Relaxed structures: C2/c Ta2O5(100) on P63/mmc MoS2(0001)

2 cells of Ta2O5(100) on 6 of MoS2(0001), with [001] along [1-100]; the film is strained by −0.2% and −1.6% in the plane and +0.9% along its normal. The learned potential PET-MAD placed the film on the substrate, for up to three pairs of terminations. DFT then relaxed up to 6 Å on each side of the interface, with the rest of the substrate held and the rest of the film rigid, and the same atoms of each slab alone.

The interface (24 Mo, 60 O, 48 S and 24 Ta atoms), relaxed in r2SCAN+rVV10:
156
Lattice="0 5.4989 0 -9.5243 0 0 0 0 56" pbc="T T F"
S -7.938 0.918 7.051
S -4.763 0.918 7.051
S -1.589 0.918 7.051
S -6.351 3.667 7.051
S -3.176 3.667 7.051
S -0.001 3.667 7.051
Mo -6.352 1.833 8.607
Mo -3.177 1.833 8.607
Mo -0.002 1.833 8.607
Mo -7.939 4.583 8.607
Mo -4.764 4.583 8.607
Mo -1.59 4.583 8.607
S -7.939 0.918 10.163
S -4.764 0.918 10.163
S -1.589 0.918 10.163
S -6.352 3.668 10.163
S -3.177 3.668 10.163
S -0.002 3.668 10.163
S -6.349 1.833 13.213
S -3.175 1.833 13.213
S 0 1.833 13.213
S -7.937 4.582 13.213
S -4.762 4.582 13.213
S -1.587 4.582 13.213
Mo -7.937 0.916 14.768
Mo -4.762 0.916 14.768
Mo -1.587 0.916 14.768
Mo -6.349 3.666 14.768
Mo -3.175 3.666 14.768
Mo 0 3.666 14.768
S -6.349 1.833 16.324
S -3.175 1.833 16.324
S 0 1.833 16.324
S -7.937 4.582 16.324
S -4.762 4.582 16.324
S -1.587 4.582 16.324
S -7.937 0.916 19.414
S -4.762 0.916 19.414
S -1.587 0.916 19.414
S -6.349 3.666 19.414
S -3.175 3.666 19.414
S 0 3.666 19.414
Mo -6.349 1.833 20.969
Mo -3.175 1.833 20.969
Mo 0 1.833 20.969
Mo -7.937 4.582 20.969
Mo -4.762 4.582 20.969
Mo -1.587 4.582 20.969
S -7.937 0.916 22.525
S -4.762 0.916 22.525
S -1.587 0.916 22.525
S -6.349 3.666 22.525
S -3.175 3.666 22.525
S 0 3.666 22.525
S -9.513 1.822 25.603
S -6.355 1.814 25.59
S -3.166 1.82 25.573
S -7.939 4.571 25.602
S -4.76 4.57 25.572
S -1.572 4.563 25.592
Mo -4.754 0.905 27.129
Mo -1.588 0.899 27.137
Mo -6.338 3.649 27.135
Mo -3.173 3.655 27.13
Mo -7.93 0.901 27.164
Mo -9.521 3.65 27.165
S -6.326 1.819 28.714
S -3.167 1.829 28.673
S -0.018 1.808 28.701
S -7.907 4.559 28.697
S -4.761 4.578 28.675
S -1.601 4.567 28.716
O -8.467 0.529 31.313
O -3.722 0.499 31.282
O -4.131 3.248 31.283
O -8.899 3.279 31.311
Ta -4.984 1.707 32.105
Ta -0.217 1.709 32.108
O -1.744 2.887 32.146
Ta -7.629 4.458 32.115
Ta -2.863 4.456 32.097
O -6.103 0.137 32.158
O -1.347 0.143 32.187
O -6.5 2.892 32.197
O -9.141 1.832 33.893
O -4.372 1.822 33.888
O -8.237 4.581 33.897
O -3.47 4.571 33.883
O -6.596 0.968 35.222
O -1.835 0.966 35.223
O -6.012 3.716 35.222
O -1.252 3.716 35.222
Ta -5.093 2.167 35.618
Ta -0.333 2.168 35.623
Ta -7.514 4.918 35.623
Ta -2.755 4.916 35.614
O -9.035 0.389 36.449
O -4.273 0.386 36.447
O -8.337 3.139 36.45
O -3.575 3.138 36.448
O -5.956 2.083 37.553
O -1.194 2.083 37.553
O -6.651 4.831 37.553
O -1.889 4.831 37.553
Ta -5.127 0.312 38.38
Ta -0.364 0.312 38.38
Ta -7.482 3.063 38.381
Ta -2.72 3.063 38.381
O -8.37 1.487 38.767
O -3.608 1.487 38.767
O -8.999 4.239 38.771
O -4.237 4.239 38.771
O -5.814 0.657 40.125
O -1.052 0.657 40.125
O -6.796 3.399 40.129
O -2.034 3.399 40.129
O -9.005 2.573 41.484
O -4.243 2.573 41.484
O -8.366 5.321 41.484
O -3.604 5.321 41.484
Ta -5.123 0.994 41.87
Ta -0.361 0.994 41.87
Ta -7.484 3.742 41.875
Ta -2.722 3.742 41.875
O -6.652 1.972 42.701
O -1.89 1.972 42.701
O -5.957 4.726 42.7
O -1.195 4.726 42.7
O -9.033 0.914 43.807
O -4.271 0.914 43.807
O -8.337 3.664 43.806
O -3.575 3.664 43.806
Ta -7.513 1.876 44.635
Ta -2.751 1.876 44.635
Ta -5.094 4.627 44.636
Ta -0.332 4.627 44.636
O -6.595 0.333 45.037
O -1.832 0.333 45.037
O -6.013 3.083 45.034
O -1.251 3.083 45.034
O -8.233 2.226 46.362
O -3.471 2.226 46.362
O -9.141 4.972 46.365
O -4.379 4.972 46.365
O -6.131 1.147 48.116
O -1.369 1.147 48.116
O -6.489 3.899 48.117
O -1.727 3.899 48.117
Ta -7.638 2.337 48.153
Ta -2.876 2.337 48.153
Ta -4.978 5.085 48.155
Ta -0.215 5.085 48.155
O -8.513 0.821 48.989
O -3.751 0.821 48.989
O -8.867 3.568 48.991
O -4.105 3.568 48.991

The strained slab of C2/c Ta2O5(100) alone (60 O and 24 Ta atoms), relaxed in r2SCAN+rVV10:
84
Lattice="0 5.4989 0 -9.5243 0 0 0 0 32" pbc="T T F"
O -8.501 0.484 7.142
O -3.738 0.483 7.142
O -8.87 3.232 7.142
O -4.113 3.233 7.143
O -6.129 0.151 8.038
O -1.368 0.152 8.047
Ta -4.972 1.699 7.976
Ta -0.209 1.699 7.976
O -6.481 2.901 8.048
O -1.719 2.901 8.039
Ta -7.638 4.449 7.976
Ta -2.877 4.449 7.976
O -9.129 1.819 9.762
O -4.366 1.816 9.762
O -8.242 4.568 9.762
O -3.481 4.565 9.763
O -6.593 0.949 11.098
O -1.831 0.948 11.098
O -6.013 3.698 11.097
O -1.251 3.698 11.097
Ta -5.091 2.149 11.492
Ta -0.329 2.149 11.492
Ta -7.515 4.898 11.49
Ta -2.753 4.898 11.49
O -9.032 0.373 12.323
O -4.27 0.373 12.323
O -8.337 3.124 12.324
O -3.575 3.124 12.324
O -5.954 2.067 13.427
O -1.192 2.067 13.427
O -6.649 4.815 13.427
O -1.887 4.815 13.427
Ta -5.124 0.295 14.253
Ta -0.362 0.295 14.253
Ta -7.48 3.046 14.255
Ta -2.718 3.046 14.255
O -8.368 1.471 14.641
O -3.605 1.471 14.641
O -8.997 4.223 14.645
O -4.235 4.223 14.645
O -5.812 0.64 15.999
O -1.05 0.64 15.999
O -6.794 3.383 16.002
O -2.031 3.383 16.002
O -9.003 2.556 17.358
O -4.241 2.556 17.358
O -8.364 5.304 17.358
O -3.602 5.304 17.358
Ta -5.121 0.978 17.744
Ta -0.359 0.978 17.744
Ta -7.482 3.726 17.749
Ta -2.72 3.726 17.749
O -6.65 1.956 18.575
O -1.888 1.956 18.575
O -5.955 4.71 18.574
O -1.193 4.71 18.574
O -9.03 0.898 19.681
O -4.268 0.898 19.681
O -8.335 3.648 19.68
O -3.573 3.648 19.68
Ta -7.511 1.86 20.509
Ta -2.748 1.86 20.509
Ta -5.092 4.611 20.51
Ta -0.33 4.611 20.51
O -6.592 0.317 20.911
O -1.83 0.317 20.911
O -6.011 3.066 20.908
O -1.249 3.066 20.908
O -8.231 2.21 22.236
O -3.469 2.21 22.236
O -9.139 4.955 22.239
O -4.376 4.955 22.239
O -6.128 1.131 23.99
O -1.366 1.131 23.99
Ta -7.636 2.321 24.027
Ta -2.874 2.321 24.027
O -6.487 3.883 23.991
O -1.724 3.883 23.991
Ta -4.975 5.069 24.029
Ta -0.213 5.069 24.029
O -8.511 0.804 24.863
O -3.749 0.804 24.863
O -8.865 3.552 24.865
O -4.103 3.552 24.865
